Relaxed structures: amorphous SiO2/HfO2 with an oxide layer of 50% Al and 50% Mo

Each slab has the added oxide between SiO2 below and HfO2 above. Learned potentials melted, quenched and relaxed it. DFT then relaxed only its middle, for up to 12 steps.

A slab (Al4Hf24Mo4O114Si24), relaxed in r2SCAN:
170
Lattice="10.5 0 0 0 10.5 0 0 0 30" pbc="T T F"
O 2.502 4.258 5.291
O 5.231 5.897 5.513
O 10.445 3.09 5.71
Si 3.899 4.96 5.941
O 7.493 2.953 6.135
O 7.966 6.501 6.17
Si 1.437 3.488 6.304
O 4.702 3.563 6.268
Si 9.06 3.06 6.65
Si 6.396 6.218 6.657
O 0.376 6.528 6.683
O 3.147 6.063 6.913
O 2.119 2.193 6.968
Si 6.14 3.351 7.018
Si 9.309 6.097 7.053
O 9.16 4.525 7.295
O 5.918 7.503 7.513
O 6.425 4.864 7.595
Si 1.668 5.991 7.604
O 9.197 1.808 7.683
O 1.319 4.409 7.664
O 5.834 2.175 8.087
O 3.481 0.656 8.333
O 5.696 10.062 8.252
Si 2.323 1.757 8.521
O 9.209 6.753 8.501
Si 6.169 8.598 8.673
Si 5.029 0.92 8.752
O 7.749 8.847 8.864
O 0.892 1.212 9.043
O 1.892 6.64 9.083
Si 9.854 1.72 9.166
Si 9.03 8.075 9.389
O 0.046 8.686 9.38
O 2.941 2.671 9.739
O 10.057 3.185 9.827
O 4.906 5.166 10.125
Si 1.247 7.783 10.059
O 8.911 0.874 10.195
O 5.62 8.245 10.203
O 5.042 1.121 10.353
O 2.402 8.819 10.503
O 8.67 7.764 10.938
Si 3.744 1.906 10.959
O 9.102 5.245 10.982
Si 9.772 3.83 11.277
O 0.6 6.99 11.33
O 2.756 0.811 11.639
Si 9.546 6.621 11.674
Si 8.82 1.243 11.789
Mo 4.777 4.882 11.766
Si 5.4 8.279 11.818
Si 2.7 9.694 11.844
O 4.38 3.037 11.911
O 8.709 2.83 11.998
O 0.569 4.047 12.21
O 2.925 5.212 12.155
O 4.211 9.281 12.262
O 10.214 0.759 12.442
O 6.475 4.888 12.421
O 5.033 6.831 12.444
O 7.638 0.493 12.587
O 6.74 8.587 12.782
O 1.42 9.344 12.81
Si 1.796 4.551 13.138
O 9.204 6.523 13.22
Si 0.221 10.182 13.502
Si 7.569 9.74 13.591
O 9.266 9.249 13.832
O 2.408 3.2 13.854
Hf 6.341 6.163 14.12
O 4.681 4.77 14.175
O 5.055 1.909 14.305
O 1.368 5.522 14.33
Al 9.427 7.499 14.617
Mo 4.045 3.172 14.772
O 0.729 0.321 14.856
O 3.158 9.678 15.024
O 6.925 10.022 15.043
O 7.823 7.278 15.239
O 5.362 7.516 15.184
O 6.795 4.816 15.649
O 7.8 2.192 15.725
O 0.195 7.317 15.701
Si 2.074 0.09 15.787
Si 1.43 6.267 15.808
Al 3.877 8.311 15.799
O 2.819 7.01 15.997
O 2.751 1.559 16.078
O 4.325 3.435 16.504
Mo 7.185 0.971 16.703
Hf 6.767 8.333 16.653
O 1.283 5.204 17.018
O 5.433 1.093 17.113
O 4.937 8.962 17.123
O 8.175 9.838 17.098
O 1.573 9.872 17.118
Mo 7.23 4.883 17.374
Al 3.791 1.919 17.455
O 8.864 4.597 17.458
O 6.875 6.596 17.817
O 7.652 1.477 18.38
O 3.329 0.595 18.683
O 6.29 3.894 18.658
O 3.402 3.098 18.793
O 0.159 3.245 18.844
Hf 1.668 4.482 18.816
O 10.317 0.579 18.939
O 10.241 8.545 18.945
O 6.8 8.864 18.927
O 3.196 8.503 18.999
O 3.48 5.563 19.086
Hf 4.853 9.698 19.105
Hf 1.468 9.82 19.093
Hf 8.706 9.941 19.215
Al 4.831 4.564 19.589
O 1.27 6.049 20.063
O 8.514 6.224 20.109
O 5.322 0.884 20.203
Hf 10.358 2.084 20.353
Hf 6.989 2.211 20.391
O 5.375 6.05 20.441
Hf 3.236 7.12 20.392
Hf 10.203 7.221 20.447
Hf 6.902 7.302 20.412
Hf 3.307 1.886 20.46
O 1.644 0.767 20.598
O 8.43 0.817 20.657
O 4.991 8.582 20.831
O 1.745 3.331 20.867
O 8.591 3.33 20.869
O 5.049 3.357 20.88
O 1.55 8.488 20.888
O 8.563 8.67 20.903
O 3.337 2.177 22.52
O 6.839 2.179 22.518
O 10.339 2.177 22.519
O 3.338 7.427 22.522
O 6.842 7.428 22.521
O 10.34 7.427 22.521
O 3.344 4.704 22.715
O 6.844 4.706 22.713
O 10.345 4.704 22.716
O 3.343 9.953 22.715
O 6.843 9.954 22.712
O 10.343 9.953 22.715
Hf 1.593 3.589 23.005
Hf 5.094 3.59 23.003
Hf 8.594 3.591 23.003
Hf 1.592 8.839 23.007
Hf 5.093 8.841 23.004
Hf 8.593 8.84 23.005
Hf 3.344 0.926 24.104
Hf 6.844 0.927 24.102
Hf 10.343 0.926 24.103
Hf 3.345 6.174 24.106
Hf 6.845 6.175 24.105
Hf 10.345 6.175 24.106
O 1.59 2.219 24.478
O 5.091 2.22 24.474
O 8.591 2.22 24.475
O 1.596 5.027 24.53
O 5.096 5.029 24.529
O 8.594 5.029 24.529
O 1.59 7.469 24.481
O 5.091 7.47 24.477
O 8.593 7.47 24.479
O 1.594 10.278 24.529
O 5.095 10.279 24.528
O 8.593 10.278 24.529

A slab (Al4Hf24Mo4O114Si24), relaxed in r2SCAN:
170
Lattice="10.5 0 0 0 10.5 0 0 0 30" pbc="T T F"
O 4.016 4.548 5.49
O 1.372 5.433 5.609
O 9.2 5.596 5.561
O 5.059 8.904 5.57
O 6.581 5.103 5.696
O 3.246 7.139 5.669
O 7.426 7.683 5.735
O 7.062 10.428 5.808
O 5.934 2.507 5.853
O 2.529 9.743 5.948
O 8.515 2.015 5.957
O 0.161 3.307 6.129
Si 2.9 5.617 6.077
Si 7.759 6.128 6.144
Si 5.436 4.038 6.161
Si 3.629 8.592 6.241
Si 6.535 8.962 6.236
O 0.315 0.647 6.259
Si 0.003 4.905 6.282
Si 7.073 1.446 6.387
Si 9.963 1.967 6.659
Si 1.467 10.311 7.032
O 2.956 5.472 7.702
O 5.168 4.098 7.776
O 7.894 6.068 7.755
O 0.84 8.974 7.751
O 10.377 5.223 7.881
O 3.792 8.636 7.877
O 6.391 8.9 7.875
O 7.075 1.338 8.005
O 2.117 0.875 8.106
O 5.305 6.587 8.236
O 9.82 1.981 8.279
Si 4.356 5.309 8.5
O 4.625 1.343 8.585
Si 5.158 8.145 8.618
Si 9.157 5.873 8.734
O 9.149 9.879 8.712
Si 10.363 8.774 9.042
Si 8.932 0.906 9.076
O 9.685 7.334 9.209
Si 3.156 1.183 9.325
Si 6.025 1.63 9.305
O 6.579 3.048 9.811
O 8.627 4.886 9.895
O 4.08 5.24 10.06
O 5.088 8.322 10.184
O 3.094 2.485 10.295
O 2.969 10.435 10.312
O 6.173 0.492 10.419
O 0.645 9.191 10.365
O 8.781 1.197 10.585
Si 7.458 4.118 10.726
O 6.399 5.16 11.289
Si 1.93 9.606 11.27
Si 4.798 5.303 11.527
Si 4.491 8.249 11.705
O 2.877 8.387 11.712
Si 3.459 2.619 11.924
O 8.128 3.267 11.893
Si 5.833 0.453 12.051
O 4.648 1.535 12.246
Si 8.556 1.737 12.165
O 4.699 6.742 12.245
O 4.147 4.042 12.278
O 5.308 9.464 12.425
O 1.679 5.543 12.475
O 1.406 10.435 12.506
O 7.277 0.874 12.7
O 2.103 2.394 12.723
O 9.989 1.629 12.819
Si 1.025 1.312 13.293
O 0.331 7.823 13.354
Mo 1.32 6.501 13.875
O 8.6 3.538 14.643
O 2.825 7.16 14.655
O 1.095 1.255 14.825
O 4.439 0.094 15.22
O 0.479 5.538 15.255
O 7.273 1.359 15.734
Mo 8.169 2.911 16.134
O 5.115 6.478 16.309
Al 3.576 7.166 16.26
O 9.528 1.285 16.827
Hf 1.005 1.644 16.847
O 1.568 3.556 16.784
O 6.809 4.02 16.787
Mo 4.397 0.06 16.907
Mo 0.782 5.249 17.121
O 3.296 8.679 17.11
O 9.166 8.972 17.111
O 9.499 3.733 17.238
O 2.29 6.169 17.162
Hf 7.924 10.448 17.216
O 2.674 0.66 17.277
O 5.979 9.459 17.291
Al 6.094 5.636 17.41
O 5.245 1.555 17.453
O 10.143 6.481 17.709
O 6.986 6.752 18.509
O 7.708 1.62 18.621
O 5.028 4.828 18.609
O 0.715 9.751 18.811
Hf 5.898 2.945 18.928
Hf 9.71 8.33 18.946
O 0.836 2.078 18.959
O 0.769 4.589 19.101
Hf 2.5 8.66 19.068
O 7.796 9.45 19.118
O 4.245 9.973 19.109
O 7.667 4.113 19.227
Hf 9.462 3.201 19.3
Hf 5.838 8.418 19.311
O 3.86 2.606 19.368
O 4.005 7.336 19.412
Al 2.181 3.161 19.762
O 1.17 7.3 19.786
O 9.266 6.827 20.302
Hf 4.366 5.605 20.426
Hf 7.574 5.746 20.407
Hf 0.64 0.516 20.488
Hf 7.694 0.468 20.485
O 5.96 1.642 20.506
Hf 4.037 0.87 20.574
O 9.4 1.681 20.631
Al 0.357 5.843 20.55
O 2.573 4.58 20.834
O 5.998 6.943 20.807
O 5.882 4.341 20.948
O 9.576 4.451 20.922
O 6.04 9.631 20.945
O 9.551 9.638 20.881
O 2.429 9.744 20.866
O 2.224 1.796 20.973
O 0.701 0.351 22.575
O 4.202 0.352 22.572
O 7.705 0.35 22.57
O 0.703 5.599 22.559
O 4.203 5.599 22.561
O 7.705 5.601 22.56
O 0.701 3.072 22.761
O 4.203 3.071 22.759
O 7.701 3.072 22.76
O 0.703 8.324 22.765
O 4.203 8.325 22.764
O 7.702 8.324 22.764
Hf 2.453 4.186 23.041
Hf 5.952 4.185 23.044
Hf 9.451 4.186 23.042
Hf 2.453 9.439 23.057
Hf 5.953 9.437 23.054
Hf 9.453 9.438 23.055
Hf 0.702 6.846 24.146
Hf 4.202 6.847 24.146
Hf 7.702 6.847 24.146
Hf 0.701 1.604 24.155
Hf 4.202 1.602 24.154
Hf 7.702 1.6 24.153
O 2.453 0.305 24.531
O 5.957 0.303 24.528
O 9.45 0.305 24.531
O 2.452 5.551 24.516
O 5.953 5.551 24.517
O 9.455 5.552 24.517
O 2.453 2.747 24.571
O 5.951 2.745 24.575
O 9.45 2.747 24.572
O 2.453 7.991 24.575
O 5.951 7.991 24.576
O 9.45 7.992 24.575

A slab (Al4Hf24Mo4O114Si24), relaxed in r2SCAN:
170
Lattice="10.5 0 0 0 10.5 0 0 0 30" pbc="T T F"
O 6.726 3.791 5.329
O 4.233 2.712 5.399
O 1.91 1.123 5.788
O 9.252 4.657 5.825
Si 5.255 3.833 6.014
O 4.84 5.424 5.993
O 0.233 6.815 6.142
O 0.331 9.541 6.164
Si 3.357 1.663 6.315
Si 7.985 3.82 6.357
O 4.16 0.255 6.543
O 8.543 8.26 6.618
O 8.288 2.269 6.676
Si 10.364 5.351 6.78
Si 10.164 8.204 6.777
Si 1.011 0.326 6.89
O 1.026 4.237 6.923
O 6.202 9.382 7.017
O 4.175 7.852 7.149
Si 4.406 6.244 7.359
Si 4.647 9.438 7.396
O 10.489 1.35 7.595
O 2.946 2.609 7.596
O 5.408 3.419 7.611
O 7.623 4.59 7.747
O 3.037 5.492 7.749
Si 7.622 9.087 7.671
Si 8.918 1.454 7.914
Si 2.288 4.052 7.924
O 8.337 10.475 8.007
O 1.908 10.267 8.114
O 9.9 5.67 8.313
O 10.433 8.205 8.391
Si 6.268 4.406 8.6
O 5.475 5.844 8.567
O 4.267 9.809 8.937
O 7.386 8.302 9.056
O 8.599 2.178 9.311
Si 10.288 6.881 9.319
Si 2.842 10.398 9.411
O 1.877 3.821 9.48
O 2.96 1.411 9.935
O 6.614 3.79 10.056
O 1.044 6.602 10.311
O 9.092 7.079 10.423
Si 2.02 2.573 10.509
Si 7.751 2.736 10.557
Si 7.942 8.196 10.566
O 2.308 9.509 10.623
O 0.548 2 10.922
O 8.518 9.66 11.007
O 7.092 1.444 11.292
O 8.856 3.342 11.595
O 6.805 7.818 11.668
O 2.72 3.094 11.872
Si 1.441 6.738 11.89
Si 3.12 9.047 11.946
O 4.695 9.41 11.858
Si 7.959 0.278 12.037
O 2.931 7.418 11.976
Si 10.04 2.353 12.153
O 1.554 5.3 12.615
O 9.264 1.016 12.711
Si 5.949 8.781 12.684
O 0.485 7.652 12.832
Si 1.9 3.808 13.057
O 6.982 10.01 13.091
O 2.418 9.701 13.24
O 0.462 3.041 13.297
O 5.349 8.041 13.971
Al 1.337 8.594 14.002
O 2.833 3.718 14.387
O 9.446 5.291 14.921
O 2.468 7.66 15.067
Al 4.26 7.821 15.267
O 6.83 3.078 15.518
O 0.449 9.321 15.458
O 7.794 8.141 15.632
Si 2.425 3.425 15.916
O 1.554 2.089 16.046
O 7.971 0.625 16.076
O 1.325 4.647 16.209
O 5.058 1.09 16.268
Hf 9.065 9.463 16.323
Mo 10.165 5.341 16.42
O 3.917 9.153 16.409
O 5.115 6.8 16.502
Mo 6.654 1.785 16.573
O 0.166 7.069 16.788
Hf 1.892 8.61 16.846
O 3.621 3.542 16.998
Hf 7.054 7.085 17.069
Al 1.048 1.147 17.358
O 9.698 3.578 17.402
O 8.62 5.858 17.563
O 2.852 6.913 17.581
O 10.071 0.219 17.741
O 2.284 10.479 17.725
Hf 4.436 10.383 17.915
O 8.572 8.479 18.061
O 6.459 2.736 18.224
O 6.408 0.277 18.399
O 5.954 8.129 18.456
O 5.888 5.545 18.569
Mo 4.26 6.946 18.626
O 0.865 8.462 18.726
O 0.952 2.147 18.826
Hf 4.527 3.504 18.781
O 0.504 5.217 18.836
O 3.982 1.579 19.05
Hf 9.882 7.061 18.972
O 3.613 5.259 19.13
O 3.751 8.754 19.072
Mo 9.928 3.447 19.182
Al 9.682 0.278 19.477
O 8.874 1.922 19.553
O 8.597 4.412 19.851
Hf 6.811 1.438 20.043
O 8.161 7.037 20.163
Hf 6.891 8.745 20.215
Hf 6.866 5.402 20.325
O 8.252 10.212 20.297
Hf 2.245 1.608 20.398
Hf 1.927 5.254 20.356
O 3.003 7.005 20.423
Hf 2.029 8.801 20.382
O 3.045 3.466 20.461
O 0.49 0.048 20.628
O 5.913 3.45 20.599
O 0.449 3.579 20.781
O 0.431 6.953 20.775
O 5.651 7.006 20.769
O 5.739 10.4 20.801
O 3.033 10.416 20.865
O 1.602 1.725 22.408
O 6.852 1.728 22.407
O 1.6 5.216 22.409
O 6.851 5.218 22.409
O 1.598 8.716 22.405
O 6.848 8.721 22.403
O 4.324 1.718 22.608
O 9.573 1.719 22.601
O 4.322 5.216 22.608
O 9.572 5.218 22.605
O 4.32 8.714 22.601
O 9.571 8.72 22.596
Hf 0.189 3.469 22.891
Hf 5.439 3.468 22.895
Hf 0.185 6.968 22.888
Hf 5.434 6.966 22.891
Hf 0.186 10.469 22.887
Hf 5.434 10.466 22.889
Hf 2.85 1.715 23.995
Hf 8.1 1.717 23.991
Hf 2.848 5.213 23.996
Hf 8.1 5.218 23.994
Hf 2.847 8.712 23.992
Hf 8.099 8.718 23.987
O 1.555 3.468 24.369
O 3.998 3.464 24.421
O 6.806 3.471 24.37
O 9.247 3.467 24.415
O 1.551 6.965 24.364
O 3.993 6.965 24.419
O 6.804 6.973 24.362
O 9.244 6.971 24.413
O 1.552 10.47 24.361
O 3.992 10.46 24.414
O 6.803 10.472 24.36
O 9.244 10.466 24.412

A slab (Al4Hf24Mo4O114Si24), relaxed in r2SCAN:
170
Lattice="10.5 0 0 0 10.5 0 0 0 30" pbc="T T F"
O 2.177 1.953 5.201
O 4.917 3.121 5.463
O 10.025 1.533 5.619
O 7.594 2.522 5.715
O 1.139 9.95 5.721
O 7.888 10.375 5.848
Si 1.027 1.058 5.979
Si 3.613 2.255 5.973
O 4.228 0.771 6.147
O 7.317 7.693 6.245
Si 8.544 1.323 6.263
Si 6.32 3.353 6.3
O 6.665 4.953 6.307
O 0.892 7.412 6.459
O 9.104 5.886 6.58
O 3.289 8.769 6.598
O 0.946 4.78 6.801
Si 1.653 8.799 6.768
Si 7.343 9.203 6.848
Si 7.544 6.204 6.887
Si 0.102 6.146 7.109
Si 4.272 9.977 7.117
O 5.803 9.532 7.239
O 3.107 3.1 7.274
O 1.308 1.248 7.584
O 6.145 2.661 7.778
Si 2.081 4.221 7.809
O 8.712 1.345 7.908
O 8.376 9.32 8.128
O 3.034 5.487 8.164
O 1.35 9.315 8.309
O 3.615 0.023 8.502
O 7.179 6.339 8.466
Si 2.012 0.276 8.696
O 10.498 6.438 8.689
Si 8.544 0.18 9.032
O 1.399 3.839 9.234
O 5.121 4.392 9.193
Si 5.85 2.982 9.348
Si 3.978 5.458 9.458
O 4.72 6.853 9.613
Si 6.331 6.802 9.745
O 6.589 8.359 9.841
O 7.181 0.335 9.913
O 1.88 1.021 10.083
O 9.712 0.156 10.175
O 7.207 3.258 10.158
O 9.075 4.926 10.168
Si 10.018 6.22 10.208
O 4.96 2.053 10.337
Si 1.693 4.449 10.721
O 3.198 5.026 10.797
Si 6.52 9.625 10.785
O 9.267 7.479 10.894
Si 7.756 4.525 10.979
O 6.773 5.838 10.988
O 0.777 5.725 11.112
O 5.064 10.11 11.248
Si 1.918 1.626 11.566
Si 4.829 1.154 11.7
O 1.558 3.192 11.7
Si 9.851 0.358 11.81
O 7.374 9.126 12.058
Si 8.737 8.254 12.239
O 3.328 1.345 12.257
O 8.793 1.49 12.268
O 0.789 0.835 12.351
O 8.098 4.064 12.479
O 9.798 9.428 12.555
O 5.767 1.392 12.987
Si 8.699 2.784 13.266
O 8.571 7.28 13.474
O 2.201 7.705 13.631
O 10.137 3.129 13.905
O 2.869 4.938 14.237
O 7.737 2.424 14.503
O 6.123 5.433 14.553
O 0.236 6.004 14.641
Mo 1.968 6.436 14.699
Hf 6.133 1.423 14.938
Al 9.267 6.965 14.974
O 0.215 0.644 15.249
O 4.101 2.174 15.155
Al 0.16 2.469 15.367
Al 3.352 3.742 15.435
O 4.038 7.058 15.673
O 6.424 7.987 15.654
O 10.107 8.498 15.699
O 7.379 10.352 15.746
Mo 5.72 6.282 15.927
O 1.758 3.065 16.018
O 8.262 6.174 16.149
O 4.999 0.032 16.29
O 4.542 4.566 16.442
Mo 0.437 9.877 16.449
O 1.785 6.979 16.488
O 2.302 9.536 16.455
Hf 3.332 1.099 16.725
O 6.532 2.444 16.791
O 9.713 2.551 16.843
Al 3.284 8.066 17.008
Mo 6.484 9.377 16.986
O 1.415 1.124 17.574
O 4.898 8.516 17.733
O 6.155 5.847 17.797
O 4.044 2.328 17.948
Hf 5.562 3.639 18.006
O 10.063 10.076 17.986
Hf 8.212 2.131 18.081
Hf 0.98 3.233 18.12
Hf 8.382 5.87 18.079
O 7.342 8.164 18.082
O 2.255 4.711 18.249
O 10.179 4.848 18.156
O 6.997 0.249 18.35
O 7.692 3.986 18.415
Hf 1.14 6.294 18.442
O 9.817 7.369 18.419
O 2.591 7.776 18.619
O 9.798 2.199 19.491
O 2.832 10.366 19.51
Hf 1.035 0.589 19.571
O 6.263 2.344 19.633
O 2.05 2.449 19.684
Hf 6.119 7.64 19.84
O 7.899 6.485 20.18
Hf 9.482 8.228 20.197
Hf 6.301 0.305 20.308
O 4.447 6.641 20.326
Hf 2.973 8.591 20.343
O 4.975 9.232 20.332
O 0.852 6.537 20.377
O 0.684 9.244 20.41
O 7.676 9.167 20.424
O 4.391 3.942 21.16
O 7.929 3.917 21.291
O 0.86 3.957 21.316
O 4.685 1.291 21.406
O 7.76 1.294 21.414
O 0.811 1.356 21.483
Hf 9.663 2.941 21.629
Hf 2.619 2.995 21.57
Hf 6.141 3.02 21.684
O 6.144 7.399 22.047
O 2.642 7.4 22.053
O 9.656 7.396 22.052
Hf 4.413 5.865 22.25
Hf 7.918 5.863 22.249
Hf 0.914 5.862 22.251
O 2.662 4.877 22.748
O 6.164 4.879 22.747
O 2.647 9.97 22.729
O 6.152 9.972 22.718
O 9.647 9.966 22.732
O 9.662 4.872 22.757
Hf 0.892 0.569 23.277
Hf 4.394 0.571 23.267
Hf 7.895 0.57 23.278
O 2.652 1.907 23.432
O 6.151 1.906 23.434
O 9.653 1.902 23.45
Hf 2.649 8.302 23.858
Hf 6.15 8.307 23.853
Hf 9.653 8.299 23.86
O 0.904 7.048 23.997
O 4.403 7.052 23.99
O 7.903 7.054 23.988
O 0.899 9.489 24.578
O 4.405 9.493 24.57
O 7.893 9.492 24.578

A slab (Al4Hf24Mo4O114Si24), relaxed in r2SCAN:
170
Lattice="10.5 0 0 0 10.5 0 0 0 30" pbc="T T F"
O 7.251 0.693 5.497
O 0.292 7.362 5.528
O 4.544 0.043 5.581
O 9.718 9.804 5.613
O 3.735 7.748 5.722
O 1.915 9.595 5.653
O 0.119 4.393 5.946
O 5.562 2.706 5.971
Si 5.759 1.071 6.134
Si 0.486 8.895 6.098
Si 3.477 9.357 6.103
Si 8.717 0.44 6.229
O 9.642 1.796 6.228
O 4.323 5.068 6.228
Si 0.344 5.976 6.425
Si 3.5 6.407 6.684
Si 5.507 4.121 6.843
Si 10.071 3.192 6.94
O 1.92 6.02 6.902
O 6.832 5.11 6.975
O 9.479 6.137 7.354
O 5.866 0.78 7.731
O 8.721 3.647 7.705
O 0.529 8.757 7.732
O 3.595 9.379 7.732
O 8.28 10.356 7.701
Si 8.234 5.179 7.842
O 4.152 6.838 8.111
O 6.113 8.684 8.117
O 0.654 3.058 8.156
O 5.189 3.599 8.351
Si 6.819 10.139 8.384
Si 4.563 8.34 8.536
O 0.574 0.648 8.728
Si 0.458 9.596 9.104
O 7.971 5.76 9.348
Si 0.545 2.088 9.429
Si 5.487 3.399 9.928
O 9.585 9.328 9.91
O 6.691 10.303 9.978
O 4.201 8.576 10.057
O 1.598 8.987 10.091
O 9.637 2.22 10.186
O 7.049 3.009 10.265
O 4.463 2.221 10.36
O 1.788 2.286 10.436
O 5.077 4.712 10.792
Si 8.363 5.921 10.94
Si 2.954 9.109 10.938
Si 3.156 1.75 11.127
Si 8.486 2.961 11.053
O 3.164 0.166 11.281
O 9.024 4.478 11.322
O 9.255 7.235 11.352
Si 9.361 8.873 11.453
Si 6.502 10.042 11.569
O 7.042 6.056 11.839
O 8.01 9.616 12.012
O 5.65 8.774 12.1
Si 5.724 5.191 12.22
O 6.055 0.906 12.261
O 3.075 8.24 12.296
O 8.43 2.055 12.415
O 10.323 9.724 12.459
O 3.068 2.339 12.673
O 4.778 6.317 12.935
Si 4.552 7.933 12.945
O 1.033 4.242 12.99
Al 9.381 0.62 13.074
O 6.038 3.847 13.068
O 0.334 1.616 13.695
Mo 1.627 2.858 13.707
Hf 6.53 2.015 13.835
O 8.122 0.459 14.354
O 4.599 8.485 14.458
O 5.37 0.632 14.767
O 8.216 2.878 15.12
O 9.631 7.094 15.157
O 2.277 3.309 15.324
Si 5.149 9.682 15.423
O 5.431 3.019 15.57
Si 7.874 10.325 15.836
O 10.399 4.262 15.869
O 1.449 8.743 15.897
O 6.669 9.252 15.918
O 9.28 9.553 16.131
Mo 10.328 8.069 16.321
Mo 9.35 2.973 16.44
O 6.991 4.957 16.47
O 10.463 1.6 16.652
O 4.117 9.7 16.66
O 7.666 1.016 16.902
Mo 5.594 4.103 16.903
Hf 1.83 4.64 16.866
O 3.997 5.06 16.924
O 0.881 6.389 17.01
Al 2.593 9.175 17.182
O 8.71 3.125 18.202
O 0.88 3.55 18.177
O 9.932 8.16 18.204
O 5.738 2.825 18.379
O 2.655 7.891 18.442
O 1.852 10.24 18.378
Hf 0.713 1.434 18.736
O 5.97 5.345 18.777
O 5.965 7.714 18.782
O 9.368 0.44 18.9
Hf 7.511 1.353 18.906
O 2.707 2.09 18.906
O 2.414 5.349 18.869
O 9.128 5.772 18.949
O 5.695 0.366 18.998
Hf 0.545 6.563 19.05
Hf 4.218 6.61 19.093
Al 7.421 6.535 19.319
Al 4.265 1.428 19.469
Hf 2.251 3.743 20.19
Hf 9.287 4.054 20.164
O 7.861 8.064 20.19
Hf 2.345 9.238 20.202
Hf 5.929 9.187 20.19
Hf 9.451 9.342 20.164
Hf 5.871 3.971 20.277
O 0.401 2.689 20.384
O 7.589 2.799 20.384
O 0.657 8.025 20.418
O 4.126 8.08 20.482
O 7.61 0.023 20.632
O 0.721 0.08 20.638
O 3.903 0.106 20.637
O 4.241 2.82 20.588
O 0.566 5.216 20.642
O 4.185 5.355 20.676
O 7.518 5.353 20.734
O 2.35 4.163 22.326
O 5.85 4.161 22.324
O 9.347 4.163 22.327
O 2.352 9.414 22.323
O 5.849 9.41 22.325
O 9.347 9.413 22.322
O 2.35 1.44 22.519
O 5.849 1.437 22.519
O 9.349 1.439 22.518
O 2.349 6.688 22.517
O 5.849 6.685 22.518
O 9.348 6.688 22.518
Hf 0.599 0.325 22.805
Hf 4.099 0.323 22.81
Hf 7.599 0.322 22.809
Hf 0.598 5.574 22.81
Hf 4.098 5.572 22.807
Hf 7.598 5.572 22.809
Hf 2.351 2.908 23.91
Hf 5.85 2.907 23.907
Hf 9.349 2.908 23.909
Hf 2.35 8.158 23.906
Hf 5.849 8.156 23.908
Hf 9.349 8.158 23.905
O 0.599 1.76 24.334
O 4.099 1.758 24.336
O 7.6 1.758 24.335
O 0.599 4.202 24.282
O 4.1 4.199 24.28
O 7.597 4.199 24.282
O 0.599 7.011 24.333
O 4.098 7.008 24.332
O 7.599 7.008 24.334
O 4.098 9.449 24.282
O 7.6 9.449 24.28
O 0.598 9.451 24.275
